Relaxed structures: I4/mcm W5Si3(110) on P6422 TaSi2(10-10)

2 cells of W5Si3(110) on 2 of TaSi2(10-10), with [001] along [1-210]; the film is strained by −3.2% and −3.4% in the plane and +3.0% along its normal. The learned potential PET-MAD placed the film on the substrate, for up to three pairs of terminations. DFT then relaxed up to 6 Å on each side of the interface, with the rest of the substrate held and the rest of the film rigid, and the same atoms of each slab alone.

The strained slab of I4/mcm W5Si3(110) alone (24 Si and 40 W atoms), relaxed in r2SCAN+rVV10:
64
Lattice="4.7672 0 0 0 13.1051 0 0 0 26.88" pbc="T T F"
Si 0.222 0.471 6.883
Si 2.605 7.024 6.883
W 2.605 1.759 7.174
W 0.221 5.735 7.174
W 0.221 8.312 7.174
W 2.604 12.288 7.174
W 0.221 2.867 7.944
W 2.604 4.627 7.943
W 2.604 9.419 7.944
W 0.221 11.18 7.943
W 1.399 0.471 9.429
W 3.807 0.471 9.423
W 1.423 7.024 9.425
W 3.783 7.024 9.428
Si 2.603 2.688 9.467
Si 0.22 4.807 9.467
Si 0.22 9.241 9.467
Si 2.603 11.359 9.467
W 0.22 2.782 10.797
W 2.603 4.712 10.797
W 2.603 9.335 10.797
W 0.219 11.265 10.797
Si 0.219 0.471 11.772
Si 2.603 7.024 11.772
W 2.604 1.775 11.881
W 0.22 5.719 11.882
W 0.22 8.328 11.881
W 2.604 12.271 11.882
Si 1.412 3.747 12.917
Si 3.795 3.746 12.916
Si 1.412 10.299 12.916
Si 3.795 10.3 12.917
W 0.22 1.78 13.958
W 2.605 5.715 13.958
W 2.603 8.332 13.958
W 0.221 12.267 13.958
Si 2.603 0.472 14.061
Si 0.22 7.025 14.061
W 2.605 2.792 14.994
W 0.22 4.704 14.993
W 0.222 9.345 14.994
W 2.604 11.257 14.993
W 1.415 0.472 16.386
W 3.791 0.472 16.386
Si 0.222 2.706 16.401
Si 2.602 4.791 16.401
W 1.407 7.025 16.386
W 3.799 7.024 16.386
Si 2.606 9.259 16.401
Si 0.219 11.343 16.401
W 2.603 2.755 17.822
W 0.218 4.742 17.82
W 0.22 9.308 17.822
W 2.602 11.294 17.82
W 0.217 1.803 18.782
W 2.604 5.697 18.784
W 2.6 8.356 18.782
W 0.221 12.249 18.784
Si 2.604 0.472 18.896
Si 0.221 7.024 18.896
Si 1.406 3.749 19.958
Si 3.793 3.753 19.963
Si 1.409 10.305 19.963
Si 3.79 10.302 19.958

The interface (60 Si, 18 Ta and 40 W atoms), relaxed in r2SCAN+rVV10:
118
Lattice="4.7672 0 0 0 13.1051 0 0 0 40.32" pbc="T T F"
Si 1.373 2.404 7.157
Si 3.402 6.343 7.161
Si 1.373 8.957 7.157
Si 3.402 12.896 7.161
Si 4.767 4.369 7.584
Si 4.767 10.921 7.584
Ta 1.132 0.007 8.311
Ta 3.637 2.18 8.315
Ta 1.132 6.559 8.311
Ta 3.637 8.733 8.315
Si 2.384 4.37 8.936
Si 2.384 10.922 8.936
Si 3.498 0.018 9.742
Si 1.273 2.169 9.741
Si 3.498 6.571 9.742
Si 1.273 8.721 9.741
Ta 4.765 4.369 10.36
Ta 4.765 10.921 10.36
Si 3.529 2.205 11.016
Si 1.238 6.534 11.013
Si 3.529 8.757 11.016
Si 1.238 13.086 11.013
Si 2.382 4.369 11.63
Si 2.382 10.922 11.63
Ta 3.575 0 12.394
Ta 1.192 2.184 12.394
Ta 3.575 6.553 12.394
Ta 1.192 8.737 12.394
Si 4.765 4.37 13.153
Si 4.763 10.917 13.154
Si 1.137 0.002 13.818
Si 3.623 2.181 13.81
Si 1.143 6.564 13.825
Si 3.635 8.723 13.834
Ta 2.38 10.915 14.446
Ta 2.384 4.375 14.457
Si 1.103 2.2 15.125
Si 1.111 8.744 15.144
Si 3.653 13.084 15.126
Si 3.666 6.541 15.173
Si 4.757 4.379 15.769
Si 4.766 10.918 15.773
Ta 1.227 0.012 16.485
Ta 3.527 2.178 16.477
Ta 1.254 6.552 16.527
Ta 3.531 8.729 16.517
Si 2.322 4.271 17.18
Si 2.383 10.927 17.201
Si 3.724 0.128 18.004
Si 1.041 2.119 17.977
Si 1.05 8.65 18.051
Si 3.894 6.774 18.193
Ta 4.732 4.4 18.562
Ta 4.761 10.963 18.605
Si 2.347 4.604 19.475
Si 2.369 11.127 19.513
Si 1.235 1.243 20.32
W 1.057 6.553 20.396
Si 3.469 7.879 20.383
W 3.596 2.584 20.471
W 1.131 9.161 20.581
W 3.621 13.056 20.558
W 1.152 3.535 21.403
W 3.573 5.563 21.418
W 3.572 10.131 21.441
W 1.15 12.093 21.45
Si 3.55 3.522 22.844
Si 1.174 5.586 22.809
W 2.364 1.287 22.867
W 4.759 1.287 22.874
W 2.349 7.817 22.868
W 4.726 7.821 22.874
Si 1.169 10.067 22.915
Si 3.546 12.148 22.901
W 1.166 3.6 24.26
W 3.552 5.507 24.257
W 3.556 10.135 24.277
W 1.164 12.081 24.277
Si 1.177 1.289 25.215
Si 3.543 7.817 25.211
W 3.553 2.584 25.321
W 1.166 6.517 25.316
W 1.169 9.137 25.321
W 3.55 13.07 25.316
Si 2.359 4.552 26.361
Si 4.743 4.551 26.362
Si 2.359 11.104 26.362
Si 4.743 11.104 26.361
W 1.169 2.584 27.403
W 3.551 6.518 27.404
W 3.552 9.136 27.403
W 1.167 13.071 27.404
Si 3.551 1.273 27.507
Si 1.167 7.826 27.507
W 3.552 3.593 28.442
W 1.168 5.507 28.443
W 1.169 10.146 28.442
W 3.552 12.059 28.443
W 2.366 1.273 29.839
W 4.736 1.274 29.841
Si 1.149 3.503 29.832
Si 3.57 5.596 29.832
W 2.352 7.827 29.841
W 4.75 7.826 29.839
Si 3.533 10.055 29.832
Si 1.186 12.149 29.832
W 3.497 3.575 31.259
W 1.223 5.523 31.261
W 1.113 10.128 31.259
W 3.606 12.075 31.261
W 1.145 2.622 32.193
W 3.581 6.474 32.193
W 3.529 9.174 32.193
W 1.197 13.026 32.193
Si 3.556 1.274 32.338
Si 1.172 7.826 32.338
Si 4.743 4.548 33.323
Si 2.359 11.1 33.323

The strained slab of I4/mcm W5Si3(110) alone (24 Si and 40 W atoms), relaxed in r2SCAN+rVV10:
64
Lattice="4.7672 0 0 0 13.1051 0 0 0 28" pbc="T T F"
Si 2.393 4.527 7.033
Si 2.394 11.08 7.034
Si 1.115 1.252 7.98
Si 3.673 7.803 7.979
W 3.521 2.61 8.196
W 1.267 6.445 8.196
W 1.268 9.161 8.195
W 3.519 12.998 8.195
W 1.111 3.595 9.056
W 3.676 5.459 9.056
W 3.677 10.147 9.056
W 1.11 12.012 9.055
W 2.358 1.248 10.5
W 4.762 1.252 10.497
Si 3.544 3.476 10.533
Si 1.244 5.578 10.532
W 0.026 7.803 10.497
W 2.43 7.806 10.501
Si 1.239 10.03 10.532
Si 3.548 12.129 10.531
W 1.2 3.56 11.896
W 3.587 5.495 11.895
W 3.59 10.112 11.897
W 1.197 12.047 11.896
Si 1.194 1.251 12.849
Si 3.593 7.804 12.849
W 3.587 2.561 12.96
W 1.2 6.494 12.955
W 1.203 9.113 12.96
W 3.584 13.047 12.955
Si 0.01 4.528 14.001
Si 2.394 4.529 14
Si 0.01 11.081 14
Si 2.393 11.081 14.001
W 1.203 2.56 15.042
W 3.585 6.495 15.043
W 3.587 9.113 15.042
W 1.202 13.048 15.043
Si 3.585 1.25 15.146
Si 1.202 7.803 15.146
W 3.587 3.57 16.081
W 1.203 5.484 16.082
W 1.203 10.123 16.081
W 3.586 12.036 16.082
W 2.4 1.25 17.478
W 0.003 1.251 17.48
Si 1.184 3.479 17.471
Si 3.604 5.573 17.471
W 0.017 7.802 17.478
W 2.386 7.804 17.48
Si 3.568 10.032 17.471
Si 1.22 12.126 17.471
W 3.531 3.552 18.897
W 1.257 5.499 18.9
W 1.148 10.105 18.897
W 3.641 12.052 18.9
W 1.18 2.599 19.832
W 3.615 6.45 19.831
W 3.563 9.151 19.832
W 1.232 13.003 19.831
Si 3.59 1.251 19.977
Si 1.207 7.803 19.977
Si 0.01 4.525 20.962
Si 2.394 11.077 20.962

The interface (60 Si, 18 Ta and 40 W atoms), relaxed in r2SCAN+rVV10:
118
Lattice="4.7672 0 0 0 13.1051 0 0 0 40.32" pbc="T T F"
Ta 2.384 4.369 7.376
Ta 2.384 10.921 7.376
Si 3.484 0.061 7.684
Si 1.293 2.124 7.688
Si 3.484 6.613 7.684
Si 1.293 8.677 7.688
Si 0.001 4.371 8.327
Si 0.001 10.923 8.327
Ta 3.566 2.202 9.142
Ta 1.2 6.541 9.136
Ta 3.566 8.754 9.142
Ta 1.2 13.093 9.136
Si 2.384 4.37 9.964
Si 2.384 10.923 9.964
Si 1.231 2.187 10.511
Si 3.538 6.548 10.506
Si 1.231 8.74 10.511
Si 3.538 13.101 10.506
Ta 0 4.366 11.218
Ta 0 10.918 11.218
Si 1.251 0.003 11.839
Si 3.516 2.18 11.843
Si 1.251 6.556 11.839
Si 3.516 8.733 11.843
Si 2.384 4.368 12.485
Si 2.384 10.921 12.485
Ta 3.575 0 13.24
Ta 1.192 2.184 13.24
Ta 3.575 6.553 13.24
Ta 1.192 8.737 13.24
Si 0.001 4.368 14.009
Si 0.003 10.922 13.963
Si 1.135 0.008 14.65
Si 3.617 2.198 14.664
Si 1.152 6.548 14.655
Si 3.656 8.742 14.668
Ta 2.381 10.922 15.202
Ta 2.382 4.355 15.334
Si 3.653 0.032 15.891
Si 3.652 6.574 15.895
Si 1.125 2.184 16.021
Si 1.15 8.728 15.996
Si 4.761 4.343 16.598
Si 4.751 10.91 16.553
Ta 1.218 6.528 17.409
Ta 1.193 13.088 17.395
Ta 3.519 2.193 17.506
Ta 3.655 8.723 17.472
Si 2.327 10.847 17.691
Si 2.31 4.313 18.322
Si 3.606 6.334 18.309
Si 3.617 12.796 18.341
Si 1.04 2.322 18.834
Si 1.155 9.113 18.919
W 4.707 4.585 19.774
W 2.443 11.158 20.101
W 2.426 0.758 20.223
Si 2.176 6.011 20.21
W 4.727 7.329 20.23
Si 0.19 12.493 20.182
W 2.377 3.617 20.992
W 4.725 1.758 21.102
W 2.414 8.335 21.095
W 4.757 10.158 21.082
Si 4.754 3.784 22.407
Si 2.359 1.666 22.542
W 3.554 5.972 22.47
Si 2.37 10.31 22.534
W 3.581 12.527 22.515
W 1.171 5.979 22.577
Si 4.755 8.206 22.581
W 1.19 12.523 22.582
W 4.749 1.769 23.893
W 2.362 3.681 23.884
W 2.371 8.291 23.919
W 4.758 10.235 23.921
W 4.738 4.655 24.929
Si 2.393 5.978 24.859
Si 4.742 12.551 24.87
W 2.373 0.751 24.959
W 4.746 7.282 24.984
W 2.38 11.23 24.977
Si 1.177 2.708 26.004
Si 3.56 2.707 26.003
Si 1.177 9.26 26.003
Si 3.56 9.261 26.004
W 4.752 0.741 27.045
W 2.37 4.675 27.045
W 2.368 7.293 27.045
W 4.754 11.228 27.045
Si 4.752 5.986 27.148
Si 2.369 12.538 27.148
W 2.37 1.753 28.081
W 4.753 3.665 28.08
W 4.754 8.306 28.081
W 2.369 10.217 28.08
Si 4.755 1.667 29.487
Si 2.367 3.752 29.488
W 1.172 5.986 29.473
W 3.564 5.985 29.473
Si 2.371 8.22 29.487
Si 4.751 10.304 29.488
W 1.18 12.538 29.473
W 3.556 12.538 29.473
W 2.368 1.716 30.909
W 4.75 3.703 30.907
W 4.752 8.269 30.909
W 2.367 10.255 30.907
W 4.749 0.764 31.869
W 2.369 4.658 31.871
W 2.365 7.317 31.869
W 4.753 11.21 31.871
Si 4.753 5.985 31.983
Si 2.37 12.538 31.983
Si 1.171 2.71 33.045
Si 3.555 9.262 33.045
Si 3.558 2.714 33.05
Si 1.174 9.266 33.05
